Relaxed surfaces of AgCdInSe3 (Cm)

Miller indices refer to the conventional cell with roughly a = 14.5 Å, b = 4.4 Å, c = 6.2 Å, beta = 115.3°. A slab's termination, or an adsorbate's site, needn't be the most stable one. Unless it was free, the lattice is the bulk crystal's, which may come from another functional.

A (010) slab (5 Ag, 5 Cd, 5 In and 15 Se atoms), relaxed in r2SCAN+rVV10:
30
Lattice="6.1254 0 0 -0.0247 12.824 0 0 0 22.9249" pbc="T T F"
Se 4.647 6.374 6.758
Se 4.482 10.578 7.013
Se 4.421 2.129 7.136
In 5.638 8.469 7.736
Cd 5.744 4.234 7.764
Ag 5.587 12.763 7.866
Ag 3.437 6.421 9.073
Cd 3.109 10.765 9.239
In 3.021 2.106 9.28
Se 1.67 4.363 9.341
Se 1.552 8.466 9.34
Se 1.562 0.002 9.39
Ag 6.04 0.008 11.462
Se 4.55 2.202 11.462
Cd 0.085 4.332 11.462
Se 4.583 6.434 11.462
In 0.005 8.494 11.462
Se 4.593 10.586 11.462
Se 1.562 0.002 13.535
In 3.021 2.106 13.645
Se 1.67 4.363 13.584
Se 1.552 8.466 13.585
Cd 3.109 10.765 13.686
Ag 3.437 6.421 13.852
Ag 5.587 12.763 15.059
Cd 5.744 4.234 15.161
In 5.638 8.469 15.189
Se 4.421 2.129 15.789
Se 4.482 10.578 15.912
Se 4.647 6.374 16.166

A (51-2) slab (5 Ag, 5 Cd, 5 In and 15 Se atoms), relaxed in r2SCAN+rVV10 with the first 6 atoms held:
30
Lattice="7.4135 0 0 -0.0696 10.4971 0 0 0 23.0728" pbc="T T F"
Ag 7.401 0.017 11.548
Cd 4.912 3.525 11.531
Se 2.386 4.429 11.511
In 2.324 7.074 11.503
Se 7.328 7.9 11.544
Se 4.902 0.886 11.57
Se 7.31 7.992 6.825
Se 4.817 0.797 7.094
Se 2.273 4.339 7.149
Cd 2.001 6.836 7.776
In 6.942 10.286 7.791
Ag 4.511 3.227 7.919
Ag 6.379 7.233 9.16
In 1.077 3.652 9.289
Cd 3.71 0.046 9.354
Se 1.198 0.991 9.4
Se 6.107 4.56 9.434
Se 3.701 7.885 9.441
Se 1.279 1.167 13.561
In 3.478 10.476 13.616
Se 6.21 4.329 13.711
Se 3.592 7.855 13.658
Cd 6.205 7.001 13.807
Ag 1.519 3.854 14.025
Cd 7.14 10.219 15.063
In 4.429 3.348 15.265
Ag 1.854 6.683 15.306
Se 4.828 0.821 15.74
Se 7.121 7.891 16.047
Se 2.48 4.417 16.364

A (100) slab (2 Ag, 2 Cd, 2 In and 6 Se atoms), relaxed in r2SCAN+rVV10 with the first 4 atoms held:
12
Lattice="4.2625 0 0 0 6.1254 0 0 0 25.1156" pbc="T T F"
Cd 2.131 2.998 11.504
Se 0 4.554 11.46
Se 2.131 1.46 13.612
Ag 0 6.072 13.628
Se 0 4.63 7.045
Ag 2.131 3.439 7.813
In 0 5.914 9.191
Se 2.131 1.364 9.411
In 2.131 2.88 15.7
Se 0 4.426 15.721
Cd 0 0.303 17.317
Se 2.131 1.609 18.003

A (112) slab (5 Ag, 5 Cd, 5 In and 15 Se atoms), relaxed in r2SCAN+rVV10 with the first 6 atoms held:
30
Lattice="7.4237 0 0 0.0899 10.497 0 0 0 23.0918" pbc="T T F"
Se 4.944 4.322 11.539
In 4.952 6.967 11.497
Se 2.422 0.794 11.575
Ag 2.45 3.408 11.595
Se 7.407 7.777 11.587
Cd 7.477 10.415 11.591
Se 2.44 0.784 6.87
Se 0.141 7.869 7.128
Se 5.067 4.178 7.155
Cd 2.801 3.143 7.834
In 0.447 10.262 7.849
Ag 5.406 6.651 7.879
Ag 3.344 0.033 9.222
In 6.184 3.504 9.341
Cd 1.252 6.99 9.349
Se 6.043 0.842 9.433
Se 3.729 7.87 9.432
Se 1.202 4.336 9.467
Se 1.153 4.557 13.623
In 3.742 10.335 13.643
Se 6.088 0.76 13.706
Se 3.63 7.709 13.668
Cd 6.243 3.392 13.77
Ag 0.807 7.275 14.057
In 2.739 3.19 15.006
Ag 0.327 9.915 15.314
Cd 5.431 6.8 15.395
Se 2.485 0.763 15.77
Se 4.893 4.231 15.879
Se 0.089 7.685 16.481

A (001) slab (3 Ag, 3 Cd, 3 In and 9 Se atoms), relaxed in r2SCAN+rVV10 with the first 6 atoms held:
18
Lattice="4.2625 0 0 2.1312 7.1112 0 0 0 29.611" pbc="T T F"
Se 2.131 3.306 12.723
Cd 2.131 5.872 13.198
Se 4.262 6.584 14.582
In 2.131 2.036 14.932
Se 4.262 2.683 16.359
Ag 4.262 5.286 16.888
Se 2.131 0.599 7.099
Cd 2.131 2.855 8.173
Se 4.262 4.02 9.105
In 4.262 6.611 9.332
Se 4.262 0.027 10.858
Ag 4.262 2.621 11.339
Se 2.131 5.829 18.368
Cd 4.262 1.306 18.606
Se 2.131 2.168 19.945
In 2.131 4.695 20.677
Ag 2.131 0.185 21.399
Se 4.262 4.975 22.229
